Relaxed point defects in NaTl4In5Se10 (I4/mcm)

Each is one defect in a periodic cell, named by the atoms that it adds and removes. Nearby atoms may have rearranged, and its site needn't be the most stable one. Unless it was free, the lattice is the bulk crystal's, which may come from another functional.

One Se vacancy (In20Na4Se39Tl16, charge +2), relaxed in r2SCAN+rVV10:
79
Lattice="-7.9919 -7.9919 0 7.9919 -7.9919 0 -3.9959 -3.9959 17.1394" pbc="T T T"
Se -1.321 -13.305 0.013
Se -2.554 -9.338 0
Se 5.449 -9.335 0.013
Se -5.341 -6.557 0
Se 2.654 -6.545 0.007
Se -1.355 -5.35 0.011
Se 1.438 -2.562 0.006
In 0.134 -11.851 1.648
Tl 0.051 -7.892 1.623
Tl -3.898 -3.954 1.627
Tl 0.071 -15.899 1.697
Tl -3.918 -11.92 1.693
In -3.968 -7.967 1.72
In 3.996 -7.991 1.696
In 0.052 -3.946 1.726
Se 1.382 -13.395 3.393
Se -1.406 -10.609 3.404
Se -5.386 -9.392 3.42
Se 2.613 -9.376 3.411
Se -2.606 -14.586 3.529
Se -2.604 -6.6 3.501
Se 1.369 -5.424 3.458
Se -1.425 -2.631 3.458
In -0.741 -12.736 4.664
Tl -4.247 -11.967 5.142
Tl -7.951 -8.257 5.129
Tl -0.09 -8.04 5.065
Tl -4.04 -4.095 5.069
In -4.02 -8.029 5.198
In 3.951 -8.042 5.201
In -0.093 -4.092 5.162
Se -1.608 -13.637 6.872
Se -6.648 -10.652 6.878
Se -2.612 -9.461 6.905
Se 5.301 -9.509 6.905
Se 2.481 -6.693 6.906
Se -5.462 -6.623 6.898
Se -1.475 -5.474 6.901
Na -4.376 -11.899 8.587
Na -7.882 -8.359 8.574
In -3.986 -7.987 8.565
In 3.997 -7.995 8.569
In -0.07 -4.067 8.583
Na -0.13 -7.773 8.654
Na -3.766 -4.119 8.666
In -0.657 -12.646 8.988
Se -2.554 -14.513 10.188
Se -6.568 -13.378 10.248
Se 1.456 -13.332 10.248
Se -9.375 -10.549 10.24
Se -1.332 -10.526 10.241
Se -2.57 -6.564 10.233
Se -5.381 -9.384 10.27
Se 2.638 -9.367 10.297
In -3.956 -15.947 11.998
Tl 0.108 -15.867 11.987
In -7.923 -11.911 11.974
Tl -3.889 -11.873 11.997
In 0.163 -11.824 12.021
In -3.956 -7.953 11.981
Tl 0.085 -7.886 12.058
Tl -3.891 -3.905 12.065
Se -1.299 -13.288 13.649
Se -2.524 -17.312 13.685
Se -5.325 -14.512 13.682
Se -6.537 -10.531 13.699
Se -2.543 -9.331 13.697
Se -5.339 -6.543 13.697
Se -1.341 -5.335 13.676
Se 1.505 -10.484 13.772
In -3.947 -15.932 15.401
In -7.939 -11.938 15.408
Tl -3.952 -11.935 15.372
In 0.06 -11.935 15.42
In -3.956 -7.952 15.419
Tl -7.937 -7.944 15.369
Tl 0.037 -7.924 15.45
Tl -3.929 -3.966 15.456
Se -2.503 -14.492 17.068

One Se vacancy (In20Na4Se39Tl16, charge -2), relaxed in r2SCAN+rVV10:
79
Lattice="-7.9919 -7.9919 0 7.9919 -7.9919 0 -3.9959 -3.9959 17.1394" pbc="T T T"
Se -2.573 -9.366 0.02
Se -5.371 -6.576 0.007
Se 1.411 -2.59 0.006
In 0.022 -11.979 1.695
In -4.079 -8.07 1.734
Tl -0.01 -8.01 1.726
Tl -3.998 -4.032 1.71
In 0.02 -3.988 1.713
Tl -0.378 -15.914 1.772
Tl -3.924 -12.371 1.766
In 3.451 -8.531 1.82
Se 1.394 -13.372 3.429
Se -1.348 -10.594 3.436
Se 5.167 -6.823 3.425
Se -2.632 -6.641 3.426
Se 1.364 -5.415 3.445
Se -1.425 -2.65 3.437
Se -5.448 -9.437 3.452
In 3.458 -8.488 5.043
Tl -0.359 -15.939 5.125
Tl -3.932 -12.328 5.124
In -4.054 -8.055 5.148
In 0.029 -11.982 5.176
Tl 0.036 -7.986 5.194
Tl -3.969 -4.001 5.187
In 0.033 -3.965 5.174
Se -1.37 -13.374 6.918
Se 1.43 -10.566 6.902
Se -6.577 -10.536 6.883
Se -2.562 -9.389 6.861
Se -5.37 -6.548 6.864
Se -1.382 -5.389 6.888
Se 5.465 -9.459 6.976
Se 2.534 -6.484 7.01
In -3.946 -15.934 8.478
Na -4.11 -12.009 8.507
Na -8.027 -8.09 8.506
In -3.926 -7.93 8.531
In -7.968 -11.95 8.569
In 0.036 -11.957 8.602
Na 4.136 -11.818 8.632
Na 0.173 -7.83 8.636
Se -2.55 -14.539 10.218
Se -5.366 -9.358 10.188
Se 2.622 -9.365 10.203
Se -2.537 -6.535 10.236
Se 1.444 -13.368 10.277
Se -6.568 -13.345 10.278
Se -9.363 -10.556 10.28
Se -1.376 -10.539 10.271
In -3.967 -15.955 11.912
In -3.969 -7.964 11.924
Tl 0.006 -15.944 11.977
In -7.969 -11.957 12.002
Tl -3.965 -11.976 11.984
In 0.037 -11.947 11.985
Tl 4.005 -11.931 12.069
Tl 0.04 -7.981 12.057
Se -2.566 -17.346 13.634
Se -5.359 -14.557 13.636
Se -1.345 -13.338 13.709
Se -6.548 -10.544 13.691
Se 1.442 -10.547 13.686
Se -2.581 -9.346 13.656
Se -5.342 -6.579 13.662
Se -1.353 -5.346 13.745
In -3.953 -15.946 15.351
Tl 0.095 -15.864 15.415
In -7.913 -11.922 15.439
Tl -3.869 -11.91 15.418
In -3.963 -7.968 15.407
In 0.069 -11.924 15.463
Tl -0.013 -7.952 15.509
Tl -3.953 -4.043 15.519
Se 1.458 -13.404 17.045
Se -1.422 -10.525 17.025
Se -5.353 -17.345 17.082
Se -2.58 -14.573 17.106
Se -5.367 -9.383 17.124

One Se vacancy (In20Na4Se39Tl16, charge +1, atomic moments summing to 0.6 μB), relaxed in r2SCAN+rVV10:
79
Lattice="-7.9919 -7.9919 0 7.9919 -7.9919 0 -3.9959 -3.9959 17.1394" pbc="T T T"
Se -1.32 -13.307 0.021
Se -2.561 -9.33 0
Se -1.355 -5.353 0.009
Se 1.434 -2.561 0.02
In 0.153 -11.837 1.637
Tl 0.039 -7.916 1.619
Tl -3.922 -3.962 1.626
Tl 0.069 -15.887 1.698
Tl -3.905 -11.927 1.695
In -3.977 -7.96 1.723
In 3.969 -8.017 1.686
In 0.047 -3.956 1.733
Se 1.441 -13.377 3.333
Se -1.402 -10.556 3.322
Se -5.384 -9.389 3.424
Se 2.584 -9.407 3.435
Se -2.624 -14.61 3.469
Se -2.603 -6.598 3.503
Se 1.372 -5.424 3.465
Se -1.424 -2.629 3.46
In -0.76 -12.748 4.609
Tl -4.193 -11.986 5.134
Tl -7.976 -8.201 5.135
Tl -0.09 -8.061 5.055
Tl -4.053 -4.093 5.062
In -4.02 -8.026 5.199
In 3.956 -8.039 5.183
In -0.083 -4.081 5.165
Se -1.582 -13.573 6.905
Se -6.635 -10.645 6.878
Se -2.609 -9.459 6.903
Se 5.305 -9.502 6.901
Se 2.491 -6.691 6.901
Se -5.463 -6.619 6.901
Se -1.465 -5.465 6.903
In -3.98 -15.974 8.574
Na -4.327 -11.926 8.57
Na -7.898 -8.333 8.563
In -3.986 -7.988 8.562
In -0.06 -4.057 8.58
Na -0.122 -7.796 8.656
Na -3.792 -4.11 8.668
In -0.691 -12.694 9.085
Se -6.561 -13.376 10.243
Se -9.375 -10.549 10.24
Se -2.569 -6.563 10.228
Se -2.564 -14.542 10.251
Se 1.5 -13.318 10.314
Se -1.323 -10.494 10.293
Se -5.377 -9.384 10.269
Se 2.612 -9.39 10.251
In -3.986 -15.987 12.01
Tl 0.101 -15.857 11.997
In -7.924 -11.916 11.97
Tl -3.869 -11.883 12
In 0.185 -11.796 12.035
In -3.954 -7.953 11.981
Tl 0.091 -7.895 12.053
Tl -3.907 -3.912 12.061
Se -1.291 -13.277 13.638
Se -2.53 -17.344 13.719
Se -5.351 -14.522 13.706
Se -6.536 -10.532 13.686
Se -2.545 -9.325 13.705
Se -5.332 -6.544 13.701
Se -1.342 -5.339 13.67
Se 1.515 -10.465 13.798
In -3.955 -15.939 15.399
In -7.935 -11.938 15.399
Tl -3.953 -11.935 15.367
In 0.054 -11.931 15.423
Tl -7.938 -7.947 15.376
In -3.954 -7.947 15.428
Tl 0.037 -7.919 15.462
Tl -3.929 -3.956 15.461
Se -2.499 -14.484 17.039
Se 1.434 -13.358 17.122
Se -9.335 -10.552 17.123
Se -1.377 -10.555 17.125

One Se vacancy (In20Na4Se39Tl16, charge -1, atomic moments summing to 0.6 μB), relaxed in r2SCAN+rVV10:
79
Lattice="-7.9919 -7.9919 0 7.9919 -7.9919 0 -3.9959 -3.9959 17.1394" pbc="T T T"
Se 1.411 -10.579 0.015
Se -2.583 -9.367 0.009
Se 5.397 -9.398 0.004
Se 1.401 -2.594 0.012
In -0.001 -12.003 1.707
In -4.088 -8.077 1.725
Tl -0.058 -8.009 1.728
Tl -3.999 -4.068 1.707
In 0.007 -3.996 1.719
Tl -0.259 -15.945 1.753
Tl -3.958 -12.25 1.751
In 3.617 -8.365 1.905
Se -2.702 -14.687 3.438
Se 1.385 -13.395 3.432
Se -1.378 -10.612 3.439
Se -5.464 -9.455 3.439
Se -2.656 -6.66 3.436
Se 1.36 -5.422 3.445
Se -1.431 -2.648 3.44
In 3.633 -8.336 4.984
Tl -0.237 -15.958 5.123
Tl -3.956 -12.211 5.124
In -0.004 -12.015 5.17
In -4.08 -8.076 5.154
Tl -0.047 -8.017 5.186
Tl -3.998 -4.057 5.176
In 0.006 -3.991 5.17
Se -1.387 -13.389 6.929
Se -6.588 -10.566 6.878
Se 1.423 -10.572 6.852
Se -2.593 -9.411 6.867
Se 5.394 -9.449 6.881
Se -5.401 -6.579 6.87
Se 2.545 -6.58 6.899
Se -1.407 -5.414 6.883
In -3.959 -15.952 8.486
Na -4.1 -11.999 8.516
Na -7.993 -8.07 8.512
In -3.942 -7.941 8.548
In -7.988 -11.974 8.559
In 0.037 -11.953 8.582
Na 4.116 -11.82 8.63
Na 0.175 -7.861 8.634
Se -2.558 -14.546 10.201
Se -6.565 -13.362 10.249
Se -5.371 -9.365 10.216
Se 2.623 -9.367 10.216
Se -2.546 -6.543 10.245
Se 1.459 -13.344 10.267
Se -9.368 -10.551 10.252
Se -1.355 -10.528 10.263
In -3.961 -15.948 11.925
In -3.968 -7.964 11.946
Tl 0.018 -15.932 11.973
In -7.963 -11.954 11.977
Tl -3.95 -11.96 11.976
In 0.049 -11.935 11.988
Tl 0.038 -7.977 12.049
Tl 4.006 -11.935 12.053
Se -2.563 -17.337 13.657
Se -5.348 -14.552 13.659
Se -1.343 -13.335 13.708
Se 1.437 -10.551 13.721
Se -6.548 -10.544 13.672
Se -2.576 -9.351 13.678
Se -5.352 -6.574 13.682
Se -1.349 -5.347 13.722
In -3.951 -15.943 15.379
Tl 0.071 -15.873 15.416
In -7.915 -11.922 15.419
Tl -3.881 -11.932 15.418
In -3.972 -7.973 15.415
In 0.056 -11.94 15.477
Tl 0.004 -7.948 15.491
Tl -3.95 -4.012 15.492
Se -5.363 -17.355 17.082
Se -9.369 -10.579 17.136
Se -1.408 -10.589 17.131
Se -5.379 -9.39 17.129

One In vacancy (In19Na4Se40Tl16, charge -3), relaxed in r2SCAN+rVV10:
79
Lattice="-7.9919 -7.9919 0 7.9919 -7.9919 0 -3.9959 -3.9959 17.1394" pbc="T T T"
Se -1.379 -13.369 0.03
Se 1.395 -10.597 0.034
Se -2.597 -9.382 0.008
Se -5.385 -6.597 0.01
Se -1.398 -5.395 0.038
Se 1.411 -2.585 0.05
In 3.988 -7.995 1.638
In -3.996 -7.995 1.731
In 0.005 -3.995 1.738
Tl 0.009 -15.964 1.77
Tl -3.975 -11.979 1.761
In 0.01 -11.986 1.79
Tl -0.014 -7.997 1.752
Tl -4.003 -4.021 1.766
Se 2.613 -9.378 3.349
Se -2.624 -14.613 3.351
Se -5.388 -9.388 3.438
Se -2.603 -6.608 3.444
Se 1.397 -5.397 3.431
Se -1.399 -2.61 3.435
Se 1.395 -13.388 3.478
Se -1.394 -10.599 3.475
In 3.993 -8.003 5.123
Tl -0.081 -16.002 5.231
Tl -3.991 -12.083 5.226
Tl 3.984 -11.911 5.23
In -3.996 -8.002 5.164
Tl 0.084 -8.017 5.21
In -0.005 -4.012 5.182
In -0.006 -11.998 5.304
Se -1.515 -13.526 6.664
Se 1.502 -10.475 6.673
Se 5.392 -9.407 6.847
Se 2.591 -6.598 6.846
Se -6.597 -10.589 6.867
Se -2.6 -9.397 6.903
Se -5.394 -6.599 6.898
Se -1.396 -5.417 6.876
In 3.998 -7.995 8.531
Na 0.006 -14.981 8.575
Na -2.962 -11.993 8.57
Na 2.967 -11.989 8.573
Na 0.005 -8.939 8.564
In -3.996 -7.993 8.614
In -0.001 -4.001 8.577
Se -2.597 -14.585 10.244
Se 2.598 -9.388 10.247
Se -6.597 -13.395 10.288
Se -9.386 -10.579 10.281
Se -5.404 -9.399 10.293
Se -2.592 -6.58 10.291
Se 1.519 -13.515 10.48
Se -1.507 -10.454 10.458
In 0 -11.98 11.819
Tl -3.997 -11.899 11.907
Tl -7.92 -7.996 11.918
Tl -0.086 -7.991 11.92
Tl -4 -4.071 11.917
In -3.997 -15.982 11.988
In -7.993 -11.983 11.979
In -3.997 -7.99 12.004
Se -1.396 -13.379 13.646
Se 1.402 -10.585 13.645
Se -2.608 -17.364 13.719
Se -5.379 -14.593 13.719
Se -6.594 -10.591 13.726
Se -1.394 -5.382 13.732
Se -2.614 -9.363 13.774
Se -5.37 -6.605 13.771
In 0.007 -11.984 15.324
In -3.989 -15.974 15.443
Tl -0.006 -15.938 15.379
In -7.985 -11.982 15.43
Tl -3.949 -12.001 15.371
Tl 3.966 -11.961 15.384
Tl 0.028 -8.016 15.376
In -3.988 -7.978 15.478
Se 1.396 -13.379 17.066
Se -1.389 -10.589 17.061

One interstitial Se atom (In20Na4Se41Tl16, charge -2), loosely relaxed in r2SCAN+rVV10:
81
Lattice="-7.9919 -7.9919 0 7.9919 -7.9919 0 -3.9959 -3.9959 17.1394" pbc="T T T"
Se -2.616 -9.372 0.019
Se 1.353 -2.573 0.021
Tl -0.062 -15.996 1.669
Tl -4.207 -12.04 1.736
In -0.036 -11.95 1.713
Tl 3.94 -11.972 1.677
In -4 -7.955 1.734
In 3.988 -8.029 1.677
Tl 0.05 -7.826 1.807
In -0.131 -3.935 1.762
Se -1.739 -2.395 3.014
Se -2.696 -14.54 3.396
Se 1.38 -13.325 3.426
Se -1.384 -10.517 3.419
Se 2.532 -9.347 3.403
Se -2.636 -6.516 3.428
Se 1.319 -5.286 3.395
Se -5.397 -9.31 3.456
Tl -0.152 -16.062 4.972
Tl -3.884 -11.892 5.059
In 0.044 -11.878 5.137
Tl 4.095 -11.876 5.089
In 3.951 -7.984 5.131
In -4.076 -7.863 5.228
Tl -0.062 -7.722 5.166
In -0.027 -3.441 5.245
Se 1.428 -10.453 6.849
Se -1.336 -13.337 6.87
Se 5.394 -9.363 6.884
Se -2.556 -9.275 6.872
Se 2.542 -6.626 6.877
Se -5.22 -6.165 6.886
Se -1.427 -5.466 6.961
Se -6.263 -9.106 7.185
Se -5.85 -11.437 7.415
In 0.183 -11.978 8.522
Na -0.293 -8.079 8.516
Na -3.64 -4.121 8.514
Na -0.426 -15.835 8.628
In -4.171 -8.031 8.588
In 3.909 -8.023 8.563
Na -3.371 -12.017 8.691
In 0.047 -4.333 8.679
Se -2.626 -14.604 10.236
Se 1.434 -13.466 10.244
Se -9.27 -10.644 10.193
Se -1.302 -10.593 10.204
Se -2.59 -6.622 10.23
Se 2.613 -9.472 10.282
Se -6.6 -13.623 10.49
Se -5.258 -9.459 10.55
In 0.025 -12.048 11.937
In -4.002 -16.011 11.977
In -7.995 -12.041 12.022
Tl -7.83 -8.083 12.008
Tl -0.004 -8.052 12.026
Tl -3.972 -4.016 11.958
Tl -4.029 -11.98 12.066
In -3.856 -7.952 12.077
Se -1.414 -13.398 13.635
Se 1.414 -10.604 13.625
Se -2.589 -17.394 13.685
Se -5.396 -14.627 13.704
Se -6.609 -10.631 13.73
Se -5.372 -6.578 13.729
Se -1.435 -5.414 13.73
Se -2.557 -9.398 13.821
In -0.04 -11.952 15.334
In -3.999 -16.014 15.413
Tl -0.036 -15.958 15.441
In -8.024 -12.008 15.446
Tl 3.971 -11.982 15.41
Tl -4.033 -12.003 15.511
In -4.016 -7.992 15.467
Tl -0.007 -7.963 15.469
Se 1.345 -13.343 17.019
Se -5.415 -17.365 17.136
Se -2.64 -14.567 17.101
Se -9.415 -10.597 17.122
Se -1.412 -10.593 17.102
Se -5.439 -9.395 17.12

One interstitial Se atom (In20Na4Se41Tl16, charge -1, atomic moments summing to 0.6 μB), relaxed in r2SCAN+rVV10:
81
Lattice="-7.9919 -7.9919 0 7.9919 -7.9919 0 -3.9959 -3.9959 17.1394" pbc="T T T"
Se -1.41 -13.369 0.006
Se -2.609 -9.37 0.02
Se -5.405 -6.579 0.006
Se 1.372 -2.575 0.01
Tl -0.025 -15.982 1.669
Tl -4.132 -11.986 1.696
In -0.018 -11.953 1.711
Tl 3.976 -11.959 1.714
In -3.986 -7.953 1.741
In 3.959 -7.99 1.698
In -0.073 -3.962 1.723
Tl 0.003 -7.89 1.763
Se -1.549 -2.482 3.234
Se -2.7 -14.519 3.405
Se 1.394 -13.317 3.432
Se -1.375 -10.518 3.421
Se 2.535 -9.349 3.414
Se -2.616 -6.524 3.439
Se 1.344 -5.33 3.407
Se -5.395 -9.307 3.455
Tl -0.153 -15.899 4.975
Tl -3.847 -11.867 5.045
In 0.05 -11.877 5.148
Tl 4.044 -11.855 5.107
In 3.934 -7.955 5.137
In -4.077 -7.862 5.223
Tl -0.065 -7.84 5.155
In -0.007 -3.752 5.176
Se -1.365 -13.316 6.869
Se 1.426 -10.469 6.876
Se -2.572 -9.276 6.886
Se 5.391 -9.337 6.866
Se 2.505 -6.629 6.887
Se -5.239 -6.172 6.885
Se -1.459 -5.389 6.875
Se -6.317 -9.058 7.125
Se -6.014 -11.416 7.275
In 0.148 -11.983 8.546
Na -0.254 -8.123 8.544
Na -3.732 -4.053 8.536
Na -0.447 -15.816 8.641
In -4.188 -8.02 8.578
In 3.905 -8.012 8.565
Na -3.478 -11.983 8.663
In -0.03 -4.309 8.701
Se -2.639 -14.584 10.235
Se -9.31 -10.627 10.218
Se -1.328 -10.607 10.23
Se -2.587 -6.617 10.203
Se 1.43 -13.463 10.251
Se 2.613 -9.472 10.281
Se -6.613 -13.586 10.454
Se -5.269 -9.471 10.503
In -3.987 -16.017 11.977
In -7.997 -12.028 12.032
In 0.026 -12.05 11.961
Tl -7.832 -8.071 12.008
Tl 0.018 -8.053 12.01
In -3.855 -7.97 12.044
Tl -3.97 -4.027 11.962
Tl -4.013 -11.982 12.053
Se -2.582 -17.397 13.693
Se -5.387 -14.626 13.697
Se -1.396 -13.41 13.673
Se -6.602 -10.622 13.733
Se 1.419 -10.622 13.662
Se -5.358 -6.59 13.707
Se -1.426 -5.408 13.742
Se -2.546 -9.399 13.794
In -3.992 -16.01 15.414
Tl -0.026 -15.963 15.441
In -0.013 -11.983 15.379
Tl 3.98 -11.984 15.404
In -3.999 -7.995 15.443
Tl 0.01 -7.977 15.427
In -8.02 -11.991 15.454
Tl -4.008 -12.013 15.473
Se -2.618 -14.572 17.109
Se 1.367 -13.356 17.113
Se -1.409 -10.588 17.102
Se -5.425 -9.382 17.121

One interstitial Na atom (In20Na5Se40Tl16, charge +1), loosely relaxed in r2SCAN+rVV10:
81
Lattice="-7.9919 -7.9919 0 7.9919 -7.9919 0 -3.9959 -3.9959 17.1394" pbc="T T T"
Tl -8 -8.012 1.251
Tl -3.996 -12.027 1.65
In -0.02 -11.991 1.701
In -3.968 -8.028 1.7
Tl -0.014 -7.994 1.699
In 3.933 -8.023 1.701
In 0.026 -4.033 1.703
Tl -3.961 -4.051 1.965
Se -2.654 -14.608 3.402
Se 1.421 -13.37 3.391
Se -1.408 -10.632 3.442
Se -5.358 -9.459 3.385
Se 2.582 -9.44 3.424
Se -2.607 -6.634 3.444
Se 1.392 -5.447 3.419
Se -1.417 -2.68 3.415
Tl -7.97 -7.989 4.358
Tl -3.992 -12.051 5.087
In -4.01 -8.067 5.149
Tl -0.02 -8.072 5.123
In 3.975 -8.029 5.141
In -0.022 -4.082 5.146
In 0.001 -12.033 5.153
Tl -4.014 -4.058 5.266
Se -6.556 -10.676 6.831
Se -5.44 -6.652 6.846
Se -1.387 -13.464 6.87
Se 1.403 -10.612 6.864
Se -2.601 -9.45 6.88
Se 5.346 -9.477 6.857
Se 2.577 -6.62 6.867
Se -1.433 -5.447 6.893
Na -8.027 -8.217 7.177
Na -4.035 -12.144 8.473
In -0.024 -12 8.549
In -4.008 -8.029 8.549
Na -0.017 -8 8.527
In 3.989 -8.024 8.548
In -0.014 -4.011 8.547
Na -4.054 -4.068 8.551
Na 0.018 -15.803 10.004
Se -2.628 -14.557 10.225
Se -6.581 -13.398 10.222
Se -1.411 -10.554 10.212
Se -9.357 -10.532 10.232
Se 2.57 -9.404 10.238
Se -2.606 -6.558 10.194
Se 1.445 -13.319 10.259
Se -5.428 -9.367 10.273
In -4.027 -15.967 11.948
In -7.95 -11.955 11.942
Tl -3.974 -11.938 11.937
Tl 4.03 -11.927 11.851
In -3.993 -7.939 11.95
Tl -0.017 -7.945 11.941
In -0.001 -11.923 11.957
Tl -7.98 -8.031 12.813
Se -1.394 -5.367 13.646
Se -2.665 -17.381 13.697
Se -5.4 -14.555 13.668
Se -1.411 -13.306 13.685
Se -6.541 -10.637 13.714
Se 1.416 -10.546 13.68
Se -2.603 -9.363 13.658
Se -5.348 -6.535 13.706
Tl -3.985 -3.985 15.166
In -4.039 -15.948 15.4
In -7.976 -12.026 15.396
Tl -3.977 -11.983 15.4
In 0.01 -11.927 15.392
In -3.995 -7.999 15.395
Tl -0.016 -7.97 15.357
Tl -0.032 -15.944 15.89
Se -5.408 -17.378 17.117
Se -2.616 -14.585 17.124
Se -6.58 -13.412 17.115
Se 1.375 -13.368 17.111
Se -9.367 -10.622 17.12
Se -1.414 -10.586 17.125
Se -5.391 -9.395 17.113
Se -2.595 -6.613 17.124

One interstitial Tl atom (In20Na4Se40Tl17, charge +3), loosely relaxed in r2SCAN+rVV10:
81
Lattice="-7.9919 -7.9919 0 7.9919 -7.9919 0 -3.9959 -3.9959 17.1394" pbc="T T T"
Tl 0.004 -15.973 0.099
Se -1.415 -13.338 0.076
Se 1.435 -10.608 0.084
Se -2.633 -9.45 0.083
Se 5.343 -9.403 0.076
Se -5.352 -6.589 0.083
Se 2.615 -6.549 0.08
Se -1.442 -5.396 0.08
Se 1.405 -2.66 0.083
In 0.014 -11.965 1.809
In -3.997 -8.042 1.811
Tl -0.029 -8.006 1.791
In 3.947 -7.989 1.803
In -0.002 -4.057 1.806
Tl -3.991 -4.018 1.778
Tl -3.997 -12.011 1.875
Tl -0.025 -15.994 2.923
Se -2.604 -14.634 3.549
Se 1.368 -13.432 3.525
Se -1.393 -10.613 3.533
Se -5.437 -9.422 3.526
Se 2.569 -9.415 3.496
Se -2.614 -6.645 3.526
Se 1.375 -5.455 3.523
Se -1.381 -2.629 3.535
Tl -4 -4.027 5.066
Tl -0.028 -8.051 5.231
Tl -4.003 -12.049 5.275
In -0.043 -12.036 5.266
In 3.944 -8.066 5.261
In -4.01 -8.027 5.258
In 0.013 -4.071 5.267
Tl -8.069 -8.129 5.905
Se 1.415 -10.617 6.932
Se -1.425 -13.429 7.009
Se -6.581 -10.651 6.992
Se -2.615 -9.464 6.957
Se 5.34 -9.492 6.976
Se -5.44 -6.643 6.978
Se 2.593 -6.597 6.961
Se -1.459 -5.44 6.958
Na 3.824 -12.157 8.209
In -3.955 -15.958 8.649
In -0.007 -11.966 8.649
In -4.001 -8.057 8.648
Na 0.007 -8.018 8.602
In -0.055 -4.057 8.655
Na -4.045 -11.998 8.765
Na -7.83 -7.869 9.116
Se -2.551 -14.573 10.345
Se -6.599 -13.416 10.342
Se 1.437 -13.374 10.317
Se -1.388 -10.554 10.338
Se -9.341 -10.514 10.325
Se 2.574 -9.364 10.311
Se -2.579 -6.592 10.284
Se -5.416 -9.405 10.367
Tl 4.076 -11.881 11.417
In -4.02 -15.944 12.037
In 0.01 -11.988 12.037
In -7.942 -11.939 12.043
In -3.957 -7.984 12.031
Tl -3.967 -11.965 12.107
Tl 0 -7.962 12.053
Tl -0.018 -15.983 12.251
Se -1.406 -5.367 13.749
Se -2.626 -17.386 13.767
Se -5.377 -14.551 13.779
Se -1.389 -13.358 13.776
Se -6.571 -10.59 13.808
Se 1.428 -10.583 13.766
Se -2.608 -9.394 13.773
Se -5.374 -6.585 13.767
Tl -4.016 -4.032 14.415
Tl -0.008 -7.977 15.447
Tl -0.005 -15.967 15.54
In -3.991 -15.945 15.492
In -7.964 -12.011 15.493
Tl -3.987 -11.993 15.545
In -0.015 -11.95 15.491
In -4.016 -8.036 15.493

One interstitial Tl atom (In20Na4Se40Tl17, charge +1), relaxed in r2SCAN+rVV10:
81
Lattice="-7.9919 -7.9919 0 7.9919 -7.9919 0 -3.9959 -3.9959 17.1394" pbc="T T T"
Tl 0.034 -7.996 1.209
Tl -0.02 -15.987 1.609
In 0.007 -12.008 1.609
Tl 3.96 -11.994 1.593
In -4.061 -8.014 1.607
In 4.011 -8.005 1.619
In -0.056 -3.999 1.615
Tl -4.013 -12.031 1.934
Se -2.576 -14.589 3.314
Se 1.388 -13.431 3.304
Se -1.387 -10.625 3.342
Se -5.459 -9.407 3.312
Se 2.585 -9.358 3.342
Se -2.663 -6.62 3.329
Se 1.348 -5.377 3.34
Se -1.422 -2.566 3.312
Tl -0.114 -7.956 4.367
In 0.008 -12.065 5.048
In 4.019 -7.981 5.049
Tl -3.979 -3.988 4.982
Tl -0.036 -15.98 5.075
In -4.09 -8.009 5.05
In -0.029 -3.93 5.055
Tl -3.989 -11.973 5.167
Se 1.524 -10.755 6.744
Se -2.72 -9.481 6.744
Se 2.712 -6.467 6.746
Se -1.499 -5.298 6.743
Se -1.437 -13.39 6.787
Se -6.596 -10.563 6.782
Se 5.38 -9.397 6.784
Se -5.427 -6.581 6.783
Tl 0.12 -8.09 7.327
Na 3.985 -11.991 8.439
In -0.013 -11.995 8.469
Na -4.058 -11.915 8.501
Na -7.922 -7.996 8.508
In -4.01 -7.986 8.458
In 4.009 -7.961 8.469
In -0.045 -3.969 8.454
Se -6.594 -13.327 10.146
Se -9.431 -10.539 10.134
Se -5.439 -9.393 10.131
Se 2.557 -9.348 10.144
Na -0.091 -7.847 10.082
Se -2.594 -14.539 10.156
Se 1.375 -13.411 10.156
Se -1.408 -10.566 10.152
Se -2.676 -6.534 10.162
Tl -4.024 -11.962 11.782
In -4.015 -15.951 11.861
Tl -0.055 -15.959 11.89
In -0.019 -11.993 11.872
In -8.032 -11.946 11.86
Tl 3.963 -11.947 11.865
In -4.067 -7.972 11.867
Tl -0.028 -8.065 12.841
Se -2.638 -17.374 13.583
Se -5.37 -14.535 13.612
Se -1.448 -13.377 13.587
Se 1.42 -10.67 13.626
Se -6.606 -10.569 13.582
Se -2.718 -9.413 13.608
Se -5.434 -6.565 13.596
Se -1.455 -5.316 13.602
Tl -4.034 -11.986 15.111
In -4.016 -15.986 15.308
Tl -0.038 -15.989 15.287
In -0.026 -12.038 15.318
Tl 3.985 -11.994 15.335
In -8.009 -11.941 15.302
In -4.072 -7.973 15.317
Tl -0.036 -7.934 15.862
Se -5.418 -17.367 17.032
Se -2.603 -14.601 17.033
Se -6.631 -13.37 17.026
Se 1.372 -13.415 17.04
Se -9.409 -10.575 17.035
Se -1.392 -10.602 17.039
Se -5.445 -9.391 17.041
Se -2.64 -6.609 17.036
